Relaxed structures from a DFT study of these cases:
- the reaction Hf(PMe3)* + PMe3(g) → Hf(PMe3)2* at the added Hf atom (originally bonded to 6 F) on HfF4(100) with one added HfF4 unit
- the reaction Hf(PMe3)2* + 4 F* → HfF4(PMe3)2(g) at the added Hf atom (originally bonded to 6 F) on HfF4(100) with one added HfF4 unit
- the reaction Hf* + 4 F* → HfF4(g) at the added Hf atom (originally bonded to 6 F) on HfF4(100) with one added HfF4 unit
- the reaction Hf* + 4 F* + 2 PMe3(g) → HfF4(PMe3)2(g) at the added Hf atom (originally bonded to 6 F) on HfF4(100) with one added HfF4 unit
- the etch reaction HfF4(s) + 2 PMe3(g) → HfF4(PMe3)2(g) of bulk HfF4 (C2/c)
- the added Hf atom (originally bonded to 6 F) carrying 1 PMe3 on HfF4(100) with one added HfF4 unit
- the added Hf atom (originally bonded to 6 F) carrying 2 PMe3 on HfF4(100) with one added HfF4 unit

They can include metastable forms and reference structures, such as a clean host or a free molecule. Learned potentials proposed many of the starting structures, and made any amorphous part.

A slab (C6F132H18Hf33P2), relaxed in r2SCAN+rVV10 with the first 54 atoms held:
191
Lattice="12.5099 0 0 -3.1301 12.1119 0 0 0 35" pbc="T T F"
F 6.862 3.337 6
F -0.847 4.198 6.009
F -0.958 9.393 6
F 3.844 10.254 6.009
F 12.185 1.041 6.611
F 3.534 3.062 6.595
F 4.365 7.097 6.611
F 8.224 9.118 6.595
F 9.27 5.714 6.898
F 1.45 11.769 6.898
F 7.005 0.626 7.086
F -0.815 6.682 7.086
F 9.272 3.13 7.294
F 1.452 9.186 7.294
Hf 7.364 2.529 7.61
Hf 10.753 4.718 7.566
Hf -0.456 8.585 7.61
Hf 2.933 10.774 7.566
F 1.586 2.205 8.095
F 6.276 8.261 8.095
F 4.196 5.037 8.199
F 8.885 11.093 8.199
F 5.468 2.561 8.308
F 10.158 8.617 8.308
F 11.482 2.902 8.389
F 3.661 8.958 8.389
Hf -0.117 1.059 8.47
Hf 3.429 3.119 8.461
Hf 4.573 7.115 8.47
Hf 8.118 9.175 8.461
F 7.421 4.031 8.985
F -0.319 5.206 9.028
F -0.399 10.087 8.985
F 4.371 11.262 9.028
F 1.973 4.347 9.243
F 6.662 10.404 9.243
F 10.512 0.708 9.254
F 3.602 1.217 9.28
F 8.157 1.512 9.276
F 6.129 6.044 9.302
F 2.691 6.764 9.254
F 8.292 7.274 9.28
F 0.337 7.568 9.277
F -1.691 12.1 9.302
F 9.638 5.04 9.384
F 1.818 11.096 9.384
F 0.243 1.979 10.409
F 4.248 3.604 10.396
Hf 7.881 5.522 10.368
Hf 1.084 5.927 10.354
F 4.932 8.034 10.409
F 8.938 9.661 10.396
Hf 0.06 11.578 10.368
Hf 5.774 11.983 10.354
F 7.177 0.33 11.428
F 6.288 4.594 11.421
F 2.773 5.392 11.431
F -0.663 6.367 11.412
F 0.835 9.94 11.42
F 5.281 10.256 11.444
F -1.53 10.656 11.404
F 7.444 11.445 11.427
F 4.67 0.405 11.485
F 2.288 0.93 11.511
F 9.453 1.526 11.506
F 8.68 3.91 11.457
F 0.618 4.199 11.475
F 9.348 6.422 11.534
F 6.975 6.973 11.519
F 1.631 7.556 11.524
F -0.02 0.39 12.301
Hf 0.915 2.266 12.339
Hf 4.383 4.421 12.318
F 4.696 6.434 12.34
Hf 5.608 8.329 12.326
F 7.473 9.133 12.346
Hf 9.074 10.481 12.299
F 2.796 3.075 12.389
F 5.195 2.574 12.734
F 3.617 8.595 12.718
F 9.857 8.624 12.729
F 11.436 2.587 12.763
F 2.563 10.797 12.932
Hf 5.962 0.698 13.115
F 7.567 2.043 13.149
Hf 9.424 2.866 13.121
F -0.261 8.14 13.094
Hf 1.625 8.936 13.092
F 10.332 4.762 13.157
Hf 10.661 6.782 13.15
F 8.034 4.227 13.932
F 5.653 4.768 13.944
F -0.14 5.764 13.851
F 5.594 9.688 13.917
F 0.335 10.281 13.94
F -2.117 10.821 13.879
F 4.047 0.516 13.952
F 9.739 0.922 13.968
F 1.572 1.167 13.989
F 0.964 3.569 14.005
F 3.15 4.905 14.029
F 8.706 6.614 14.017
F 6.289 7.285 14.033
F 7.896 10.921 13.98
F 4.419 11.82 14.033
F 1.901 7.119 14.099
F 2.52 9.414 14.985
F 6.071 1.447 15.076
F 10.03 3.135 15.065
Hf 1.397 5.284 15.09
Hf 7.152 5.692 15.068
F -1.7 7.463 15.068
Hf 6.161 11.311 15.086
Hf -0.671 11.708 15.062
F 6.996 9.669 16.044
F -1.027 9.866 15.967
F -0.259 4.353 16.073
F 8.404 0.801 16.161
F 2.837 1.289 16.17
F 6.692 3.877 16.155
F 8.824 5.145 16.171
F 5.397 6.044 16.163
F 0.424 6.695 16.186
F 4.574 10.461 16.218
F 1.092 11.321 16.159
F -2.335 11.994 16.258
F 2.185 3.84 16.428
F 2.8 6.256 16.372
F 7.564 7.224 16.419
F 7.557 12.061 16.405
Hf 6.952 1.998 16.942
F 1.1 8.838 16.934
Hf 2.614 10.201 16.907
Hf 10.43 4.102 16.979
F 11.306 2.221 17.126
Hf -0.872 8.071 17.139
F 4.922 2.325 17.204
F 10.753 6.107 17.246
F 6.298 0.043 17.336
F 8.738 2.944 17.355
F 9.64 8.433 17.371
F 3.624 8.479 17.515
Hf 4.181 6.512 17.814
Hf 12.1 0.455 17.904
Hf 3.017 2.552 17.864
Hf 7.56 8.729 17.873
F 1.054 1.988 17.979
F 4.087 4.509 17.979
F 8.539 10.532 18.115
F 5.952 7.235 18.35
F -0.772 9.785 18.436
F 6.097 9.78 18.535
F 3.42 0.685 18.625
F 1.838 10.482 18.692
F 6.876 2.111 18.834
F -0.228 7.361 18.772
F 10.598 4.081 18.853
F -2.071 11.874 19.086
F 10.935 0.756 19.358
F 3.38 6.58 19.511
F 8.141 8.019 19.537
F 2.813 3.077 19.663
H 4.048 12.061 19.797
Hf -0.118 11.092 19.972
H 10.172 7.655 20.422
H 5.472 2.365 20.541
H 8.31 10.243 20.59
H 3.847 10.589 20.763
C 3.796 11.679 20.783
F 0.73 9.639 20.925
P 5.237 0.06 21.242
F 2.421 0.272 21.289
C -1.999 7.99 21.397
C 5.267 1.86 21.482
H -0.974 7.648 21.54
P -1.987 9.801 21.497
C 8.802 10.384 21.547
H 4.526 12.059 21.5
H 4.285 2.17 21.84
H 8.815 11.452 21.768
H 6.034 2.142 22.205
H 9.862 7.563 22.164
H 8.236 9.857 22.318
H 2.032 10.48 22.962
C 1.984 11.568 22.958
C -1.451 10.083 23.216
H -0.437 9.704 23.341
H -1.462 11.151 23.428
H 1.029 11.882 23.379
H 2.796 11.975 23.564
H -2.116 9.565 23.909

A slab (C6F132H18Hf33P2), relaxed in r2SCAN+rVV10 with the first 54 atoms held:
191
Lattice="12.5099 0 0 -3.1301 12.1119 0 0 0 35" pbc="T T F"
F 6.862 3.337 6
F -0.847 4.198 6.009
F -0.958 9.393 6
F 3.844 10.254 6.009
F 12.185 1.041 6.611
F 3.534 3.062 6.595
F 4.365 7.097 6.611
F 8.224 9.118 6.595
F 9.27 5.714 6.898
F 1.45 11.769 6.898
F 7.005 0.626 7.086
F -0.815 6.682 7.086
F 9.272 3.13 7.294
F 1.452 9.186 7.294
Hf 7.364 2.529 7.61
Hf 10.753 4.718 7.566
Hf -0.456 8.585 7.61
Hf 2.933 10.774 7.566
F 1.586 2.205 8.095
F 6.276 8.261 8.095
F 4.196 5.037 8.199
F 8.885 11.093 8.199
F 5.468 2.561 8.308
F 10.158 8.617 8.308
F 11.482 2.902 8.389
F 3.661 8.958 8.389
Hf -0.117 1.059 8.47
Hf 3.429 3.119 8.461
Hf 4.573 7.115 8.47
Hf 8.118 9.175 8.461
F 7.421 4.031 8.985
F -0.319 5.206 9.028
F -0.399 10.087 8.985
F 4.371 11.262 9.028
F 1.973 4.347 9.243
F 6.662 10.404 9.243
F 10.512 0.708 9.254
F 3.602 1.217 9.28
F 8.157 1.512 9.276
F 6.129 6.044 9.302
F 2.691 6.764 9.254
F 8.292 7.274 9.28
F 0.337 7.568 9.277
F -1.691 12.1 9.302
F 9.638 5.04 9.384
F 1.818 11.096 9.384
F 0.243 1.979 10.409
F 4.248 3.604 10.396
Hf 7.881 5.522 10.368
Hf 1.084 5.927 10.354
F 4.932 8.034 10.409
F 8.938 9.661 10.396
Hf 0.06 11.578 10.368
Hf 5.774 11.983 10.354
F 7.153 0.305 11.4
F 6.275 4.608 11.403
F 2.777 5.4 11.427
F -0.669 6.389 11.404
F 0.873 9.954 11.428
F -1.532 10.659 11.416
F 7.464 11.452 11.421
F 4.668 0.378 11.507
F 2.289 0.93 11.513
F 9.449 1.505 11.529
F 8.646 3.918 11.473
F 0.602 4.212 11.465
F 9.354 6.463 11.482
F 6.972 6.978 11.518
F 1.601 7.557 11.527
F 5.3 10.257 11.453
F -0.007 0.393 12.344
Hf 0.915 2.271 12.323
Hf 4.39 4.429 12.31
Hf 5.6 8.332 12.34
Hf 9.066 10.484 12.322
F 2.779 3.092 12.362
F 4.683 6.449 12.369
F 7.473 9.135 12.371
F 5.181 2.581 12.712
F 11.432 2.578 12.716
F 3.595 8.633 12.713
F 9.867 8.625 12.724
F 10.317 4.754 13.04
Hf 5.976 0.721 13.11
F 7.554 2.083 13.056
Hf 9.438 2.86 13.137
Hf 10.642 6.763 13.089
Hf 1.608 8.942 13.13
F 2.542 10.82 13.11
F -0.256 8.11 13.178
F 0.232 10.354 13.819
F 5.726 4.757 13.908
F -0.227 5.736 13.891
F 8.69 6.551 13.949
F 5.563 9.668 13.946
F -2.152 10.814 13.918
F 4.516 11.88 13.916
F 4.04 0.63 13.958
F 1.612 1.228 14.007
F 0.908 3.594 13.961
F 3.196 4.86 14.023
F 1.946 6.991 13.983
F 6.317 7.282 14.026
F 7.825 10.936 14.001
F 9.737 1.013 14.088
F 8.098 4.142 14.073
F 6.144 1.476 15.049
F 10.225 3.252 15.038
Hf 1.406 5.285 15.026
F -1.79 7.432 15.031
Hf -0.623 11.766 15.026
Hf 7.17 5.687 15.082
F 2.2 9.225 15.067
Hf 6.087 11.31 15.125
F 0.437 6.845 16.046
F 1.17 11.311 15.987
F 2.275 3.692 16.142
F 5.344 6.061 16.068
F -0.938 9.931 16.072
F 4.343 10.552 16.1
F -2.393 12.022 16.089
F 8.355 0.765 16.246
F 6.728 3.955 16.231
F -0.146 4.426 16.212
F 8.947 5.231 16.201
F 6.805 9.674 16.159
F 2.849 1.154 16.386
F 7.514 7.204 16.414
F 7.526 12.027 16.448
F 2.672 6.054 16.48
Hf -0.973 8.074 16.927
F 9.548 8.532 16.947
Hf 6.902 2.017 16.991
Hf 10.474 4.092 16.991
F 3.651 8.331 16.992
F 11.303 2.19 17.105
F 4.874 2.407 17.062
Hf 2.524 10.209 17.104
F 8.766 2.95 17.301
F 1.024 8.795 17.326
F 6.167 0.132 17.424
F -1.592 6.157 17.415
Hf 4.205 6.568 17.73
Hf 12.18 0.418 17.801
Hf 2.984 2.749 17.798
F 1.059 1.975 17.926
Hf 7.63 8.723 17.896
F 4.227 4.55 17.984
F 8.674 10.515 18.097
F 5.953 7.294 18.332
F 0.937 10.988 18.489
F -1.729 11.787 18.701
F -1.081 8.542 18.763
F 6.325 9.773 18.8
F 3.276 9.987 18.826
F 6.78 2.301 18.851
F 10.661 4.033 18.866
F 3.486 1.348 19.125
F 2.169 3.851 19.138
F 8.437 7.777 19.319
F 11.269 0.715 19.427
F 3.321 6.774 19.39
H 1.029 7.33 19.975
Hf -0.147 11.53 20.144
H 0.317 2.959 20.504
H 3.343 8.956 20.781
H -0.466 7.461 20.917
C 0.616 7.582 20.95
F -1.563 10.603 21.048
H 3.097 3.453 21.242
F 4.301 0.057 21.399
H 11.932 1.706 21.369
C 0.265 2.39 21.431
P 1.021 9.304 21.367
P 1.808 1.465 21.697
H 1.048 6.909 21.694
C 2.814 9.295 21.666
H 3.141 10.309 21.896
C 3.014 2.772 22.088
H 3.986 2.321 22.283
H 0.113 3.083 22.263
H 3.042 8.635 22.505
H 2.684 3.337 22.962
H -0.716 9.442 23.053
C 0.373 9.455 23.067
H -2.347 11.992 23.198
C 1.523 0.671 23.312
H 0.714 10.399 23.492
H 2.454 0.228 23.667
H 0.745 8.635 23.685
H 1.173 1.402 24.044

A slab (C6F132H18Hf33P2), relaxed in r2SCAN+rVV10 with the first 54 atoms held:
191
Lattice="12.5099 0 0 -3.1301 12.1119 0 0 0 35" pbc="T T F"
F 6.862 3.337 6
F -0.847 4.198 6.009
F -0.958 9.393 6
F 3.844 10.254 6.009
F 12.185 1.041 6.611
F 3.534 3.062 6.595
F 4.365 7.097 6.611
F 8.224 9.118 6.595
F 9.27 5.714 6.898
F 1.45 11.769 6.898
F 7.005 0.626 7.086
F -0.815 6.682 7.086
F 9.272 3.13 7.294
F 1.452 9.186 7.294
Hf 7.364 2.529 7.61
Hf 10.753 4.718 7.566
Hf -0.456 8.585 7.61
Hf 2.933 10.774 7.566
F 1.586 2.205 8.095
F 6.276 8.261 8.095
F 4.196 5.037 8.199
F 8.885 11.093 8.199
F 5.468 2.561 8.308
F 10.158 8.617 8.308
F 11.482 2.902 8.389
F 3.661 8.958 8.389
Hf -0.117 1.059 8.47
Hf 3.429 3.119 8.461
Hf 4.573 7.115 8.47
Hf 8.118 9.175 8.461
F 7.421 4.031 8.985
F -0.319 5.206 9.028
F -0.399 10.087 8.985
F 4.371 11.262 9.028
F 1.973 4.347 9.243
F 6.662 10.404 9.243
F 10.512 0.708 9.254
F 3.602 1.217 9.28
F 8.157 1.512 9.276
F 6.129 6.044 9.302
F 2.691 6.764 9.254
F 8.292 7.274 9.28
F 0.337 7.568 9.277
F -1.691 12.1 9.302
F 9.638 5.04 9.384
F 1.818 11.096 9.384
F 0.243 1.979 10.409
F 4.248 3.604 10.396
Hf 7.881 5.522 10.368
Hf 1.084 5.927 10.354
F 4.932 8.034 10.409
F 8.938 9.661 10.396
Hf 0.06 11.578 10.368
Hf 5.774 11.983 10.354
F 7.153 0.298 11.402
F 6.277 4.607 11.404
F 2.779 5.401 11.423
F -0.669 6.388 11.405
F 0.866 9.959 11.439
F -1.536 10.663 11.417
F 7.465 11.453 11.418
F 4.666 0.382 11.509
F 2.29 0.933 11.51
F 9.451 1.502 11.53
F 8.646 3.917 11.471
F 0.601 4.213 11.461
F 9.356 6.464 11.478
F 6.974 6.98 11.517
F 1.597 7.555 11.535
F 5.302 10.257 11.456
F -0.007 0.393 12.346
Hf 0.915 2.272 12.322
Hf 4.39 4.429 12.309
Hf 5.599 8.333 12.34
Hf 9.062 10.486 12.324
F 2.779 3.095 12.364
F 4.685 6.45 12.366
F 7.471 9.137 12.378
F 5.174 2.581 12.722
F 11.43 2.573 12.714
F 3.594 8.631 12.713
F 9.867 8.625 12.721
F 7.552 2.079 13.043
F 10.318 4.754 13.031
Hf 5.975 0.72 13.109
Hf 9.437 2.858 13.134
Hf 10.642 6.765 13.084
Hf 1.611 8.943 13.146
F 2.54 10.819 13.106
F -0.256 8.109 13.183
F 0.232 10.346 13.843
F 0.899 3.604 13.948
F 5.726 4.761 13.908
F -0.236 5.742 13.904
F 8.693 6.547 13.941
F -2.156 10.81 13.919
F 4.506 11.87 13.929
F 4.05 0.613 13.978
F 1.621 1.228 14
F 3.197 4.877 14.013
F 1.949 6.995 13.992
F 6.322 7.284 14.022
F 5.552 9.664 13.953
F 7.811 10.95 14
F 9.717 1.019 14.103
F 8.097 4.137 14.071
F 6.16 1.48 15.04
F 10.239 3.262 15.027
Hf 1.408 5.287 15.024
F -1.8 7.443 15.032
Hf -0.632 11.761 15.034
Hf 7.175 5.69 15.077
F 2.201 9.229 15.081
Hf 6.073 11.303 15.136
F 0.444 6.855 16.047
F 1.14 11.302 16.044
F 2.293 3.67 16.067
F 5.35 6.08 16.062
F 6.821 9.668 16.14
F -0.972 9.938 16.088
F 4.333 10.529 16.145
F -2.417 12.04 16.071
F 6.723 3.965 16.23
F -0.126 4.423 16.222
F 8.945 5.224 16.192
F 8.337 0.75 16.261
F 2.828 1.156 16.374
F 7.537 7.207 16.404
F 2.663 6.027 16.513
F 7.503 12.027 16.465
Hf -0.973 8.07 16.918
Hf 6.894 2.026 16.986
F 4.866 2.38 17.001
Hf 10.477 4.093 16.98
F 9.553 8.543 16.982
F 11.3 2.192 17.092
F 3.581 8.313 17.109
Hf 2.51 10.227 17.178
F 8.766 2.946 17.285
F 0.992 8.825 17.335
F 10.912 6.146 17.383
F 6.157 0.143 17.451
Hf 2.983 2.768 17.744
Hf 4.226 6.537 17.738
Hf 12.171 0.431 17.796
F 1.06 1.985 17.917
F 4.279 4.508 17.921
Hf 7.62 8.732 17.895
F 8.658 10.534 18.117
F 5.977 7.304 18.301
F 0.913 10.984 18.588
F -1.715 11.791 18.64
F 6.75 2.352 18.838
F -1.06 8.406 18.787
F 6.294 9.795 18.752
F 10.651 4.035 18.857
F 3.263 10.022 18.901
F 2.128 3.959 18.984
F 3.498 1.398 19.092
F 8.427 7.844 19.359
F 11.35 0.78 19.459
F 3.55 6.57 19.496
H 1.146 7.661 19.793
Hf -0.239 11.66 20.179
H 0.406 3.117 20.509
H 2.459 8.557 20.563
C 1.509 8.056 20.739
H -1.637 7.887 20.932
H 3.22 3.716 21.013
F -1.81 11.074 21.15
F 4.339 0.027 21.348
H 1.661 7.227 21.433
P 0.315 9.242 21.396
H -0.391 1.86 21.458
C 0.419 2.588 21.461
P 2.006 1.732 21.681
C -1.15 8.258 21.831
C 3.232 3.061 21.884
H 4.222 2.617 21.986
H 0.265 3.305 22.27
H -1.855 8.894 22.364
H -0.857 7.419 22.465
H 3.005 3.656 22.77
H 1.941 10.21 22.897
C 1.011 9.66 23.029
H 1.135 0.248 23.371
C 1.88 1.042 23.364
H 1.192 8.753 23.608
H 0.309 10.294 23.571
H 2.847 0.628 23.65
H 1.597 1.818 24.078

A slab (C6F132H18Hf33P2), relaxed in r2SCAN+rVV10 with the first 54 atoms held:
191
Lattice="12.5099 0 0 -3.1301 12.1119 0 0 0 35" pbc="T T F"
F 6.862 3.337 6
F -0.847 4.198 6.009
F -0.958 9.393 6
F 3.844 10.254 6.009
F 12.185 1.041 6.611
F 3.534 3.062 6.595
F 4.365 7.097 6.611
F 8.224 9.118 6.595
F 9.27 5.714 6.898
F 1.45 11.769 6.898
F 7.005 0.626 7.086
F -0.815 6.682 7.086
F 9.272 3.13 7.294
F 1.452 9.186 7.294
Hf 7.364 2.529 7.61
Hf 10.753 4.718 7.566
Hf -0.456 8.585 7.61
Hf 2.933 10.774 7.566
F 1.586 2.205 8.095
F 6.276 8.261 8.095
F 4.196 5.037 8.199
F 8.885 11.093 8.199
F 5.468 2.561 8.308
F 10.158 8.617 8.308
F 11.482 2.902 8.389
F 3.661 8.958 8.389
Hf -0.117 1.059 8.47
Hf 3.429 3.119 8.461
Hf 4.573 7.115 8.47
Hf 8.118 9.175 8.461
F 7.421 4.031 8.985
F -0.319 5.206 9.028
F -0.399 10.087 8.985
F 4.371 11.262 9.028
F 1.973 4.347 9.243
F 6.662 10.404 9.243
F 10.512 0.708 9.254
F 3.602 1.217 9.28
F 8.157 1.512 9.276
F 6.129 6.044 9.302
F 2.691 6.764 9.254
F 8.292 7.274 9.28
F 0.337 7.568 9.277
F -1.691 12.1 9.302
F 9.638 5.04 9.384
F 1.818 11.096 9.384
F 0.243 1.979 10.409
F 4.248 3.604 10.396
Hf 7.881 5.522 10.368
Hf 1.084 5.927 10.354
F 4.932 8.034 10.409
F 8.938 9.661 10.396
Hf 0.06 11.578 10.368
Hf 5.774 11.983 10.354
F 7.153 0.298 11.401
F 6.276 4.607 11.404
F 2.779 5.401 11.424
F -0.669 6.389 11.405
F 0.866 9.958 11.438
F -1.536 10.663 11.417
F 7.465 11.453 11.418
F 4.666 0.382 11.509
F 2.29 0.933 11.51
F 9.451 1.502 11.53
F 8.646 3.917 11.471
F 0.601 4.213 11.461
F 9.356 6.464 11.478
F 6.974 6.98 11.517
F 1.597 7.555 11.535
F 5.302 10.257 11.456
F -0.007 0.393 12.346
Hf 0.915 2.272 12.322
Hf 4.39 4.429 12.309
Hf 5.599 8.333 12.34
Hf 9.062 10.486 12.324
F 2.779 3.095 12.363
F 4.685 6.45 12.366
F 7.471 9.137 12.378
F 5.174 2.581 12.722
F 11.43 2.573 12.714
F 3.594 8.631 12.713
F 9.867 8.625 12.721
F 7.552 2.08 13.042
F 10.318 4.754 13.031
Hf 5.976 0.72 13.109
Hf 9.437 2.858 13.134
Hf 10.642 6.765 13.084
Hf 1.611 8.943 13.146
F 2.54 10.819 13.106
F -0.256 8.109 13.184
F 0.232 10.347 13.84
F 0.899 3.604 13.948
F 5.727 4.761 13.908
F -0.235 5.742 13.903
F 8.693 6.546 13.941
F -2.157 10.81 13.919
F 4.506 11.871 13.929
F 4.051 0.615 13.978
F 1.621 1.227 13.999
F 3.197 4.876 14.013
F 1.95 6.994 13.99
F 6.322 7.285 14.022
F 5.551 9.664 13.953
F 7.81 10.949 14.001
F 9.717 1.02 14.103
F 8.097 4.136 14.072
F 6.162 1.481 15.04
F 10.239 3.261 15.028
Hf 1.408 5.288 15.023
F -1.801 7.441 15.033
Hf -0.631 11.761 15.033
Hf 7.175 5.691 15.077
F 2.2 9.228 15.08
Hf 6.072 11.303 15.137
F 0.444 6.856 16.045
F 1.141 11.302 16.042
F 2.292 3.672 16.068
F 5.35 6.081 16.062
F 6.818 9.668 16.144
F -0.97 9.937 16.085
F 4.331 10.53 16.144
F -2.416 12.038 16.071
F 6.723 3.967 16.231
F -0.127 4.423 16.221
F 8.945 5.224 16.191
F 8.338 0.75 16.263
F 2.83 1.156 16.373
F 7.538 7.208 16.404
F 2.663 6.029 16.513
F 7.504 12.027 16.466
Hf -0.973 8.07 16.918
Hf 6.894 2.027 16.985
F 4.865 2.381 16.997
Hf 10.477 4.093 16.98
F 9.553 8.545 16.981
F 11.299 2.192 17.094
F 3.58 8.314 17.111
Hf 2.51 10.227 17.18
F 8.765 2.946 17.286
F 0.992 8.824 17.336
F 10.912 6.146 17.383
F 6.156 0.145 17.451
Hf 2.985 2.768 17.743
Hf 4.227 6.538 17.738
Hf 12.173 0.431 17.796
F 1.061 1.986 17.913
F 4.278 4.509 17.92
Hf 7.622 8.732 17.896
F 8.659 10.534 18.119
F 5.977 7.305 18.3
F 0.915 10.983 18.586
F -1.712 11.792 18.639
F 6.744 2.356 18.836
F -1.061 8.405 18.787
F 6.299 9.793 18.76
F 10.651 4.036 18.857
F 3.265 10.024 18.902
F 2.132 3.953 18.99
F 3.501 1.396 19.089
F 8.43 7.839 19.357
F 11.361 0.781 19.463
F 3.552 6.569 19.496
H 1.146 7.663 19.792
Hf -0.236 11.662 20.178
H 0.412 3.118 20.52
H 2.46 8.557 20.561
C 1.51 8.058 20.739
H -1.639 7.896 20.934
H 3.225 3.721 21.012
F -1.807 11.08 21.151
F 4.347 0.026 21.343
H 1.661 7.228 21.432
P 0.317 9.244 21.396
H -0.38 1.857 21.47
C 0.429 2.587 21.471
P 2.018 1.734 21.684
C -1.147 8.261 21.832
C 3.245 3.064 21.88
H 4.237 2.621 21.973
H 0.276 3.302 22.282
H -1.85 8.895 22.371
H -0.853 7.418 22.46
H 3.025 3.656 22.771
H 1.947 10.21 22.895
C 1.015 9.663 23.028
H 1.159 0.249 23.38
C 1.902 1.046 23.367
H 2.871 0.634 23.65
H 1.195 8.755 23.608
H 0.315 10.299 23.571
H 1.621 1.822 24.082

A slab (C6F132H18Hf33P2), relaxed in r2SCAN+rVV10 with the first 54 atoms held:
191
Lattice="12.5099 0 0 -3.1301 12.1119 0 0 0 35" pbc="T T F"
F 6.862 3.337 6
F -0.847 4.198 6.009
F -0.958 9.393 6
F 3.844 10.254 6.009
F 12.185 1.041 6.611
F 3.534 3.062 6.595
F 4.365 7.097 6.611
F 8.224 9.118 6.595
F 9.27 5.714 6.898
F 1.45 11.769 6.898
F 7.005 0.626 7.086
F -0.815 6.682 7.086
F 9.272 3.13 7.294
F 1.452 9.186 7.294
Hf 7.364 2.529 7.61
Hf 10.753 4.718 7.566
Hf -0.456 8.585 7.61
Hf 2.933 10.774 7.566
F 1.586 2.205 8.095
F 6.276 8.261 8.095
F 4.196 5.037 8.199
F 8.885 11.093 8.199
F 5.468 2.561 8.308
F 10.158 8.617 8.308
F 11.482 2.902 8.389
F 3.661 8.958 8.389
Hf -0.117 1.059 8.47
Hf 3.429 3.119 8.461
Hf 4.573 7.115 8.47
Hf 8.118 9.175 8.461
F 7.421 4.031 8.985
F -0.319 5.206 9.028
F -0.399 10.087 8.985
F 4.371 11.262 9.028
F 1.973 4.347 9.243
F 6.662 10.404 9.243
F 10.512 0.708 9.254
F 3.602 1.217 9.28
F 8.157 1.512 9.276
F 6.129 6.044 9.302
F 2.691 6.764 9.254
F 8.292 7.274 9.28
F 0.337 7.568 9.277
F -1.691 12.1 9.302
F 9.638 5.04 9.384
F 1.818 11.096 9.384
F 0.243 1.979 10.409
F 4.248 3.604 10.396
Hf 7.881 5.522 10.368
Hf 1.084 5.927 10.354
F 4.932 8.034 10.409
F 8.938 9.661 10.396
Hf 0.06 11.578 10.368
Hf 5.774 11.983 10.354
F 7.155 0.309 11.402
F 6.274 4.611 11.403
F 2.776 5.4 11.428
F -0.668 6.386 11.41
F 0.87 9.955 11.425
F -1.533 10.659 11.418
F 7.462 11.451 11.424
F 4.674 0.383 11.495
F 2.29 0.927 11.517
F 9.448 1.507 11.528
F 8.642 3.917 11.474
F 0.605 4.211 11.467
F 9.355 6.462 11.484
F 6.972 6.979 11.518
F 1.601 7.558 11.523
F 5.297 10.258 11.452
F -0.008 0.392 12.34
Hf 0.915 2.269 12.326
Hf 4.387 4.429 12.309
Hf 5.6 8.333 12.338
Hf 9.069 10.485 12.325
F 2.78 3.088 12.362
F 4.682 6.45 12.369
F 7.474 9.135 12.373
F 5.186 2.584 12.707
F 11.433 2.579 12.715
F 3.596 8.632 12.709
F 9.87 8.625 12.726
F 10.312 4.753 13.039
Hf 5.97 0.72 13.104
F 7.554 2.079 13.071
Hf 9.438 2.861 13.137
Hf 10.641 6.763 13.095
Hf 1.608 8.939 13.13
F 2.539 10.821 13.099
F -0.255 8.104 13.182
F 0.23 10.35 13.815
F 4.028 0.635 13.93
F 5.724 4.759 13.905
F -0.24 5.729 13.907
F 5.563 9.676 13.941
F -2.154 10.82 13.927
F 4.507 11.881 13.921
F 1.599 1.222 14.015
F 0.909 3.59 13.965
F 3.198 4.849 14.028
F 8.689 6.552 13.95
F 1.94 6.976 13.973
F 6.314 7.286 14.025
F 7.83 10.939 14.002
F 9.743 1.007 14.077
F 8.097 4.143 14.076
F 10.229 3.246 15.037
Hf 1.407 5.277 15.031
F -1.794 7.448 15.039
Hf -0.611 11.769 15.031
F 6.118 1.479 15.051
Hf 7.162 5.688 15.077
F 2.215 9.213 15.052
Hf 6.089 11.317 15.115
F 1.214 11.317 15.94
F 0.434 6.833 16.045
F 5.353 6.066 16.078
F 6.828 9.677 16.134
F -0.919 9.929 16.074
F 4.366 10.558 16.111
F -2.367 12.002 16.138
F 8.355 0.777 16.216
F 2.265 3.696 16.168
F 6.711 3.955 16.222
F -0.151 4.421 16.224
F 8.943 5.237 16.199
F 2.876 1.161 16.368
F 7.524 7.211 16.401
F 2.679 6.065 16.469
F 7.523 12.037 16.462
Hf -0.955 8.075 16.933
Hf 6.904 2.019 16.963
Hf 10.466 4.102 16.992
F 3.665 8.339 16.982
F 9.556 8.534 16.989
F 4.889 2.398 17.136
Hf 2.532 10.202 17.113
F 11.289 2.2 17.159
F 8.758 2.948 17.251
F 1.038 8.782 17.297
F 6.202 0.134 17.442
F -1.591 6.168 17.421
Hf 4.189 6.576 17.743
Hf 12.175 0.422 17.828
Hf 2.975 2.746 17.83
F 1.066 1.94 17.913
Hf 7.604 8.726 17.864
F 4.217 4.557 17.987
F 8.648 10.516 18.115
F 5.956 7.305 18.323
F 0.956 10.999 18.398
F 6.861 2.29 18.843
F -1.037 8.574 18.769
F 6.304 9.795 18.764
F 3.271 9.97 18.838
F -1.763 11.724 18.788
F 10.535 4.072 18.871
F 3.429 1.295 19.106
F 2.184 3.812 19.187
F 8.396 7.842 19.349
F 3.309 6.78 19.39
F 11.325 0.733 19.484
H 7.178 0.228 20.008
Hf -0.107 11.438 20.122
H 5.475 2.633 20.574
H 8.291 10.163 20.613
H 10.174 7.801 20.68
F 0.77 9.929 20.938
C 3.788 12.024 21.015
H 3.873 10.938 21.059
P 5.21 0.385 21.4
F 2.312 0.589 21.407
C 5.192 2.196 21.53
C -1.909 8.207 21.592
P -1.995 10.018 21.579
C 8.749 10.444 21.559
H 7.606 0.373 21.726
H -0.86 7.916 21.65
H 8.64 11.522 21.676
H 4.182 2.515 21.79
H 5.895 2.537 22.292
H 8.226 9.93 22.369
H 10.058 7.814 22.454
C 1.897 11.963 23.132
H 1.948 10.875 23.178
C -1.529 10.423 23.297
H 4.06 0.179 23.513
H -0.497 10.12 23.471
H -1.617 11.496 23.458
H 5.821 0.278 23.748
H -2.178 9.89 23.996
